Zr4CoNiPt2 (Pm)

Zr4CoNiPt2 was derived from Zr2CoPt (Pmc21; itself a constructed crystal) by replacing 50% of the Co by Ni in an ordered pattern.

We optimised the atoms and lattice with plane-wave r2SCAN in our DFT code, keeping the symmetry. For comparison we relaxed it with the hybrid HSE06 (our DFT code) and PBEsol (our DFT code).

Computing times, on virtual CPUs of a shared AMD EPYC server
Method | k-points | One run
r2SCAN (our DFT code) | 10×8×7 | 3.2 min on 2 CPUs
PBEsol (our DFT code) | 10×8×7 | 2.4 min on 1 CPU
SCAN (VASP) | 10×8×7 | not given
HSE06 (our DFT code) | 8×7×6 | 4.5 min on 16 CPUs
HSE03 (our DFT code) | 8×7×6 | 3.8 min on 16 CPUs
One run is the wall time to compute the 8-atom cell from scratch, at fixed geometry with those k-points, plus any analysis of its bands, orbitals and charges, which differs between methods.

The properties listed below are for a state with no moment on Co or Ni. HSE06 tends to make a metal's bands too wide and its moments too large, so a GGA is often nearer to measurement. The density of states is a broadened average over interpolated bands, and can be 20% or more from the value at the Fermi level itself.

The crystal is monoclinic, Pm (No. 6), with a = 5.374 Å, b = 4.220 Å, c = 6.290 Å, β = 90.2°. Its sites are Ni 1a (0.410, 0, 0.627); Co 1a (0.581, 0, 0.129); Zr 1a (0.128, 0, 0.000), 1a (0.876, 0, 0.499), 1b (0.399, 1/2, 0.346), 1b (0.603, 1/2, 0.858); Pt 1b (0.105, 1/2, 0.711), 1b (0.900, 1/2, 0.217).

Property | r2SCAN | HSE06 | PBEsol
Formation energy (eV/atom) | −0.760 | −0.743 | −0.748
Volume per atom (Å³) | 17.83 | 17.66 | 17.41
Bulk modulus (GPa) | 161 | n/a | 165
Density of states within 0.4 eV of E_F (states/eV per atom) | 0.73 | 0.56 | 0.78
Shear modulus (GPa) | 42 | n/a | 42

It has no band gap in r2SCAN. It has none in HSE06 or HSE03 either. The force field EAM has no result, as it relaxes the crystal to another structure.

At 0 K, PBEsol finds no imaginary vibration at the zone centre, though the machine-learned potential MACE-MPA-0 finds it unstable, with imaginary vibration in a supercell of 64 atoms (down to 55i cm⁻¹). Its r2SCAN energy of mixing from Zr2CoPt and Zr2NiPt in the Pmc21 structure is −5 meV/atom.